Relaxed point defects in NbTaK2O6 (Cm)

Each is one defect in a periodic cell, named by the atoms that it adds and removes. Nearby atoms may have rearranged, and its site needn't be the most stable one. Unless it was free, the lattice is the bulk crystal's, which may come from another functional.

Nb in place of one O atom (K16Nb9O47Ta8, charge -1), loosely relaxed in r2SCAN:
80
Lattice="5.6601 5.6618 8.0042 5.6601 -5.6618 8.0042 5.6807 5.6618 -8.0089" pbc="T T T"
O 7.069 4.229 -3.952
Ta 5.695 5.648 -3.994
Ta 8.494 8.456 -4.002
O 7.075 7.049 -3.881
K 5.605 2.833 -1.975
O 8.414 2.798 -1.963
K 8.473 5.657 -1.954
Nb 11.109 0.105 -0.144
O 9.761 1.45 -0.018
O 6.911 1.502 0.044
Nb 8.341 2.86 0.044
O 7.062 4.322 -0.003
O 9.891 4.272 0.012
O 9.828 7.063 0.002
Nb 5.558 -0.017 0.068
O 3.994 1.312 0.051
Nb 11.213 5.706 0.063
O 9.954 9.793 0.095
O 4.285 4.241 0.153
Nb 1.933 0.861 0.901
K 8.479 0.018 2.004
O 11.455 0.199 2.01
K 5.575 2.803 2.016
O 8.426 2.84 2.046
K 11.178 2.945 2.036
K 8.445 5.679 1.995
K 11.334 8.542 2.016
O 5.668 -0.014 2.087
O 11.293 5.704 2.054
K 3.218 -0.443 2.525
O 9.911 -1.399 3.908
Ta 8.504 8.481 3.93
O 7.104 -1.382 4.031
O 4.222 1.392 4.047
O 9.883 1.44 4.02
Ta 8.491 2.817 4.036
O 7.029 4.236 3.995
O 12.693 4.241 4.014
O 9.857 4.266 4.012
Ta 5.659 5.635 3.951
O 9.888 7.095 4.003
Ta 5.729 -0.021 4.109
O 7.061 1.42 4.051
Ta 11.313 5.638 4.053
O 12.706 7.054 4.073
Ta 14.165 8.386 4.089
O 4.336 -1.551 4.219
O 8.474 -2.766 5.915
K 8.464 5.658 5.9
K 5.627 -2.825 6.045
O 11.225 -0.022 5.981
O 5.663 0.057 6.034
K 8.48 0.056 6.022
K 5.611 2.848 6.016
K 11.287 2.835 6.03
O 8.442 2.876 6.014
O 14.134 2.872 5.973
K 14.082 5.636 6.02
O 11.245 5.657 6.018
Nb 8.395 -2.659 7.838
O 7.044 -1.254 7.993
Nb 11.255 0.038 7.995
O 9.823 1.422 8.011
O 12.666 1.484 7.987
O 6.95 1.568 8.043
Nb 8.428 2.841 8.042
Nb 14.09 2.882 7.982
O 12.764 4.349 8.008
O 9.963 4.163 8.101
O 7.362 4.581 8.134
O 8.218 -3.045 10.026
K 8.433 -0.007 10.013
O 11.296 0.058 10.029
K 11.307 2.808 10.034
O 14.074 2.823 10.017
O 8.47 2.761 10.112
O 9.842 -1.457 11.906
O 12.693 1.429 12.017
O 9.84 1.346 12.066
O 11.23 -0.048 13.929

Nb in place of one O atom (K16Nb9O47Ta8, charge -3), loosely relaxed in r2SCAN:
80
Lattice="5.6601 5.6618 8.0042 5.6601 -5.6618 8.0042 5.6807 5.6618 -8.0089" pbc="T T T"
O 7.062 4.245 -3.969
Ta 8.492 2.792 -3.949
K 5.633 2.841 -1.96
O 8.438 2.843 -1.992
K 8.487 5.657 -1.947
Nb 5.633 0.003 0.032
O 4.182 1.323 0.009
O 9.744 1.427 -0.015
O 6.981 1.452 0.04
Nb 8.445 2.862 0.031
O 9.891 4.245 0.03
O 7.055 4.282 0.03
Nb 11.328 5.678 0.03
O 9.832 7.044 0.032
O 9.826 9.808 0.068
Nb 1.647 1.086 0.468
K 8.458 0.002 2.008
K 5.626 2.829 2.012
K 8.466 5.668 2.01
K 11.31 8.509 2.014
O 5.652 -0.007 2.084
O 11.347 0.113 2.083
O 8.448 2.841 2.066
K 11.198 2.941 2.071
O 11.3 5.692 2.066
K 3.048 -0.193 2.32
Ta 8.488 -2.83 4.021
O 7.059 -1.404 4.031
O 9.9 -1.4 3.968
Ta 11.328 0.003 4.025
O 7.054 1.42 4.049
O 9.875 1.429 4.044
Ta 8.478 2.823 4.036
Ta 14.147 2.819 4.028
O 7.033 4.238 4.024
O 12.699 4.245 4.038
O 9.869 4.26 4.021
Ta 11.318 5.662 4.033
O 9.887 7.088 4.027
O 12.714 7.076 4.044
O 4.253 -1.46 4.103
Ta 5.682 -0.005 4.06
O 4.222 1.408 4.064
O 12.726 1.409 4.094
O 8.484 -2.76 5.941
K 8.513 5.632 5.907
K 5.61 -2.819 6.028
O 5.645 0.02 6.022
K 8.472 0.024 6.038
O 11.278 0.009 6.006
K 5.626 2.839 6.05
K 11.29 2.84 6.041
O 8.471 2.856 6.009
O 14.131 2.85 6.015
K 14.091 5.65 6.034
O 11.295 5.652 6.004
Nb 8.498 -2.764 8
O 9.943 -1.365 8.023
O 7.038 -1.313 8.044
Nb 11.27 0.029 8.02
O 9.846 1.401 8.029
O 12.684 1.426 8.017
O 6.998 1.488 8.034
Nb 14.115 2.813 8.023
Nb 8.454 2.872 8.042
O 12.709 4.249 8.029
O 7.138 4.317 8.036
Nb 16.82 5.649 7.967
O 9.923 4.201 8.056
K 8.451 0.001 10.017
O 11.292 0.023 10.045
K 11.298 2.823 10.033
O 8.387 -2.874 10.108
O 8.463 2.831 10.086
O 14.087 2.812 10.055
O 9.856 -1.433 11.977
Ta 11.299 -0.016 12.019
O 9.848 1.396 12.031
O 12.7 1.413 12.047
O 11.182 -0.047 13.932

Nb in place of one O atom (K16Nb9O47Ta8, charge +4, atomic moments summing to 0.9 μB), loosely relaxed in r2SCAN:
80
Lattice="5.6601 5.6618 8.0042 5.6601 -5.6618 8.0042 5.6807 5.6618 -8.0089" pbc="T T T"
O 7.094 7.032 -4.28
O 7.06 4.259 -4.032
Ta 5.642 5.598 -3.977
K 8.515 5.626 -2.053
K 5.662 2.826 -2.031
O 8.395 2.795 -1.976
O 9.854 1.445 -0.029
O 6.892 1.499 0.011
Nb 8.508 2.881 0.039
O 7.039 4.296 -0.009
O 9.825 4.259 0.008
Nb 5.723 5.645 -0.022
Nb 11.357 5.735 0.043
O 9.812 7.048 -0.007
Nb 8.484 8.395 -0.026
O 4.277 4.237 0.086
O 9.932 9.801 0.078
O 3.516 1.254 0.314
Nb 1.739 1.045 1.536
O 5.736 -0.014 2.04
K 8.488 0.026 2.038
O 11.231 0.218 2.022
K 5.626 2.79 2.024
O 8.412 2.823 2.033
K 8.491 5.648 2.032
O 11.272 5.693 2.027
K 11.357 8.512 2.032
K 11.1 3.05 2.069
K 3.394 -0.581 2.241
Ta 5.691 5.654 3.918
Ta 8.494 8.455 3.917
O 9.896 -1.4 3.979
O 4.19 1.4 3.967
Ta 2.869 2.841 4.027
O 7.005 4.247 3.991
O 9.83 4.276 4.037
O 9.868 7.109 3.993
O 7.093 -1.402 4.057
Ta 5.752 -0.009 4.091
O 7.048 1.416 4.066
O 9.868 1.459 4.079
Ta 8.502 2.841 4.05
O 12.666 4.249 4.077
Ta 11.332 5.665 4.058
O 12.696 7.058 4.052
Ta 14.191 8.407 4.09
O 4.301 -1.552 4.17
O 8.451 -2.854 5.979
K 5.631 -2.825 6.018
O 5.61 0.039 6.032
K 8.484 0.049 5.977
O 11.332 0.058 5.982
K 5.637 2.813 5.968
K 11.3 2.843 5.977
O 14.081 2.791 5.982
K 14.099 5.648 5.97
K 8.473 5.657 6.003
O 8.354 2.91 6.061
O 11.187 5.728 6.05
Nb 8.497 -2.629 7.847
Nb 16.763 5.61 7.84
O 6.974 -1.403 7.981
O 9.809 1.365 7.968
O 6.951 1.517 8.022
O 12.646 1.479 8.041
Nb 8.601 2.778 8.036
O 9.945 4.162 8.035
O 12.771 4.312 7.96
Nb 11.44 5.607 8.035
O 7.197 4.919 8.324
O 8.229 -2.767 10.033
K 8.445 -0.006 10.047
O 11.281 0.043 10
O 8.437 2.722 10.039
O 14.086 2.845 9.999
K 11.335 2.806 10.056
O 9.856 -1.437 11.983
O 12.699 1.424 11.999
O 9.844 1.347 12.056
O 11.312 0.005 13.982

Nb in place of one O atom (K16Nb9O47Ta8, charge +6, atomic moments summing to 0.8 μB), loosely relaxed in r2SCAN:
80
Lattice="5.6601 5.6618 8.0042 5.6601 -5.6618 8.0042 5.6807 5.6618 -8.0089" pbc="T T T"
O 7.112 7.008 -4.238
O 7.051 4.292 -4.098
K 8.521 5.619 -2.072
K 5.68 2.812 -2.032
O 8.399 2.806 -1.99
O 9.904 1.449 -0.032
O 6.923 1.48 -0.003
Nb 8.511 2.887 0.029
O 9.83 4.249 -0.003
O 7.053 4.285 -0.006
Nb 5.754 5.637 0.02
Nb 11.352 5.74 0.036
O 9.819 7.029 -0.006
Nb 8.48 8.358 0.009
O 9.972 9.766 0.043
O 4.296 4.214 0.057
O 3.335 1.301 0.383
Nb 1.718 1.065 1.764
O 5.761 -0.02 2.01
O 11.232 0.393 2.011
K 5.65 2.774 2.026
O 8.411 2.82 2.028
O 11.276 5.7 2.022
K 11.369 8.486 2.037
K 3.465 -0.645 2.132
K 8.479 0.039 2.055
K 11.038 3.11 2.083
K 8.508 5.631 2.051
O 4.156 1.408 3.895
Ta 5.698 5.665 3.933
Ta 8.482 8.446 3.927
O 7.089 -1.407 4.048
O 9.886 -1.402 3.958
Ta 8.491 2.849 4.048
O 7 4.252 4
O 9.865 7.116 4.004
O 12.693 7.065 4.043
O 4.288 -1.539 4.144
Ta 11.243 -0.08 4.103
Ta 5.743 -0.008 4.077
O 7.038 1.418 4.053
O 9.87 1.452 4.096
Ta 14.219 2.894 4.093
O 12.673 4.249 4.091
O 9.822 4.28 4.055
Ta 11.326 5.676 4.057
Ta 14.188 8.416 4.076
O 8.461 -2.854 5.995
K 5.616 -2.814 5.991
O 5.605 0.038 6.019
O 11.342 0.023 5.992
K 8.455 0.052 5.964
K 5.648 2.793 5.96
K 11.31 2.837 5.961
O 14.115 2.784 5.989
K 8.481 5.649 6.035
O 5.657 5.656 5.995
K 14.098 5.68 5.952
O 8.344 2.896 6.062
O 11.197 5.731 6.051
Nb 16.708 5.574 7.846
Nb 8.522 -2.57 7.85
O 9.837 1.318 7.947
O 12.833 4.292 7.94
O 6.96 -1.456 7.98
O 6.971 1.482 8.01
O 12.65 1.473 8.012
Nb 8.647 2.721 8.013
O 9.963 4.142 7.988
Nb 11.507 5.569 8.014
O 7.158 5.102 8.4
O 8.058 -2.767 10.025
O 11.295 0.032 9.993
O 8.439 2.706 10.007
O 14.099 2.833 9.99
K 8.431 0.005 10.06
K 11.343 2.798 10.063
O 9.859 -1.425 11.965
O 9.85 1.353 12.044
O 12.701 1.424 12.003

Nb in place of one K atom (K15Nb9O48Ta8, charge +4), loosely relaxed in r2SCAN:
80
Lattice="5.6601 5.6618 8.0042 5.6601 -5.6618 8.0042 5.6807 5.6618 -8.0089" pbc="T T T"
O 7.033 4.232 -3.961
Ta 5.687 5.661 -4.028
K 5.631 2.824 -2.036
K 8.445 5.633 -2.025
O 8.424 2.781 -1.926
O 4.071 1.273 -0.107
O 9.955 1.433 0.02
Nb 8.484 2.897 -0.02
O 9.892 4.249 0.013
O 7.055 4.254 0.045
Nb 5.7 5.676 -0.02
Nb 11.249 5.687 -0.033
O 9.87 7.069 -0.025
Nb 8.492 8.443 -0.04
O 9.976 9.861 0.039
O 7.008 1.424 0.115
O 1.568 1.299 0.163
Nb 3.019 0.212 1.139
K 8.51 0.014 2.049
O 5.027 0.114 2.03
O 2.911 2.265 2.024
K 5.646 2.845 2.03
O 8.481 2.814 2.03
K 11.306 2.806 2.034
K 8.467 5.659 2.042
O 11.269 5.689 1.997
K 11.332 8.516 2.048
O 11.278 0.04 2.072
O 6.984 -1.392 3.901
O 12.718 4.209 3.903
Ta 11.35 5.654 3.917
Ta 2.824 -2.814 3.978
O 9.842 -1.421 4.038
Ta 5.602 0.008 4.005
O 6.985 1.391 3.953
Ta 2.837 2.767 3.991
Ta 8.499 2.837 3.956
O 7.019 4.241 3.996
O 9.87 4.24 4.017
O 9.865 7.078 4.03
O 12.693 7.051 4.03
O 4.18 -1.44 4.115
O 9.84 1.42 4.075
O 12.68 1.405 4.108
O 4.188 1.408 4.242
K 8.456 5.658 5.845
K 8.456 0.036 5.935
K 14.173 5.652 5.928
K 5.62 -2.848 5.966
O 8.387 -2.787 6.034
O 5.667 -0.036 6.036
K 5.639 2.845 5.958
K 11.285 2.822 5.964
O 14.084 2.887 6.041
O 11.338 5.602 6.031
O 11.245 -0.031 6.077
O 8.396 2.91 6.072
O 5.695 5.612 6.075
Nb 8.436 -2.643 7.907
Nb 11.486 5.642 7.907
O 12.712 1.428 8.024
O 7.001 1.488 8.04
O 9.877 1.474 8.023
Nb 8.461 2.732 7.987
Nb 16.865 5.668 7.986
O 7.033 -1.41 8.129
O 9.872 -1.441 8.107
O 12.699 4.238 8.136
O 9.756 4.436 8.15
O 7.33 4.536 8.409
O 11.264 0.025 10.033
K 11.272 2.831 10.04
O 14.146 2.816 10.01
K 8.477 0.037 10.054
O 8.492 2.824 10.076
Ta 14.162 2.838 11.923
O 9.828 -1.461 11.959
Ta 11.317 0.013 11.959
O 12.683 1.418 12.021
O 9.857 1.392 12.081

Nb in place of one K atom (K15Nb9O48Ta8, charge +3, atomic moments summing to 0.9 μB), loosely relaxed in r2SCAN:
80
Lattice="5.6601 5.6618 8.0042 5.6601 -5.6618 8.0042 5.6807 5.6618 -8.0089" pbc="T T T"
O 7.034 4.236 -3.96
Ta 5.691 5.668 -4.024
K 5.628 2.82 -2.024
K 8.451 5.64 -2.017
O 8.422 2.789 -1.934
O 4.122 1.322 -0.041
O 9.945 1.427 0.018
Nb 8.484 2.861 -0.018
O 9.892 4.247 0.01
O 7.049 4.254 0.04
Nb 5.709 5.673 -0.024
Nb 11.246 5.673 -0.036
O 9.872 7.069 -0.027
Nb 8.491 8.469 -0.033
O 9.96 9.871 0.037
O 7.029 1.416 0.107
O 1.537 1.302 0.15
Nb 2.983 0.16 1.194
K 8.507 0.01 2.045
O 5.093 0.078 2.034
O 2.877 2.347 2.028
K 5.64 2.837 2.019
O 8.479 2.826 2.029
K 11.315 2.807 2.025
K 8.47 5.661 2.033
O 11.269 5.688 2.005
O 8.48 8.469 2.01
K 11.33 8.514 2.038
O 11.291 0.041 2.071
O 6.992 -1.395 3.908
O 12.714 4.218 3.915
Ta 11.353 5.655 3.926
Ta 8.506 8.499 3.937
Ta 2.828 -2.804 3.982
O 9.846 -1.421 4.029
Ta 5.611 0.008 3.993
O 6.991 1.394 3.95
Ta 2.841 2.773 3.985
Ta 8.499 2.842 3.964
O 7.019 4.244 3.996
O 9.868 4.243 4.017
O 9.865 7.079 4.031
O 12.696 7.059 4.021
O 4.186 -1.44 4.127
O 9.842 1.422 4.066
O 12.678 1.409 4.11
O 4.194 1.412 4.226
K 8.455 0.025 5.948
K 8.468 5.667 5.905
K 14.165 5.652 5.937
K 5.631 -2.849 5.979
O 8.395 -2.797 6.026
O 5.671 -0.036 6.031
K 5.64 2.845 5.969
K 11.283 2.832 5.978
O 14.08 2.884 6.04
O 11.334 5.615 6.024
O 11.24 -0.032 6.064
O 8.396 2.894 6.051
O 5.678 5.614 6.064
Nb 8.453 -2.678 7.926
Nb 11.436 5.655 7.915
O 12.706 1.423 8.021
O 7.007 1.48 8.042
O 9.871 1.468 8.019
Nb 8.458 2.74 7.977
Nb 16.901 5.664 7.977
O 7.04 -1.42 8.12
O 9.864 -1.431 8.095
O 12.697 4.247 8.123
O 9.762 4.407 8.123
O 7.256 4.465 8.354
K 8.474 0.033 10.04
O 11.257 0.025 10.033
K 11.278 2.84 10.027
O 8.499 2.863 10.074
O 9.828 -1.454 11.965
Ta 11.319 0.016 11.958
O 12.682 1.415 12.022
O 9.857 1.396 12.075
